Relaxed structures from a DFT study of gaseous AlMe2(OH2); name: aquadimethylaluminium

They can include metastable forms and fragments. An ion may have rearranged or come apart. Learned potentials proposed many of the starting structures.

The neutral form of AlMe2(OH2) (1 Al, 2 C, 8 H and 1 O atoms, doublet), relaxed in ωB97X-D3(BJ):
12
pbc="F F F"
Al -0.693 -0.381 0.165
C -0.418 1.416 0.961
H -1.204 2.105 0.636
H 0.536 1.848 0.631
H -0.432 1.425 2.056
C -0.355 -0.589 -1.771
H -1.176 -0.16 -2.356
H -0.253 -1.632 -2.082
H 0.562 -0.06 -2.057
O 1.087 -1.164 0.931
H 1.321 -0.702 1.746
H 1.024 -2.104 1.14

The cation of AlMe2(OH2) (1 Al, 2 C, 8 H and 1 O atoms, charge +1, singlet), relaxed in ωB97X-D3(BJ):
12
pbc="F F F"
Al 0.053 0.152 -0.026
C 0.852 0.135 -1.766
H 1.261 1.117 -2.018
H 0.128 -0.127 -2.544
H 1.674 -0.586 -1.824
C -0.36 1.136 1.564
H 0 2.165 1.49
H 0.106 0.688 2.446
H -1.439 1.179 1.747
O -0.627 -1.611 0.256
H -1.091 -1.907 1.053
H -0.558 -2.341 -0.376

The anion of AlMe2(OH2) (1 Al, 2 C, 8 H and 1 O atoms, charge -1, singlet), relaxed in ωB97X-D3(BJ):
12
pbc="F F F"
Al 0.017 -0.188 0.123
C 0.417 1.763 -0.338
H -0.527 2.326 -0.417
H 0.898 1.823 -1.328
H 1.06 2.288 0.378
C -1.131 -0.62 -1.51
H -1.973 0.087 -1.582
H -1.542 -1.636 -1.531
H -0.531 -0.483 -2.424
O 1.076 -2.156 3.063
H 1.55 -1.369 3.35
H 0.686 -1.836 2.216
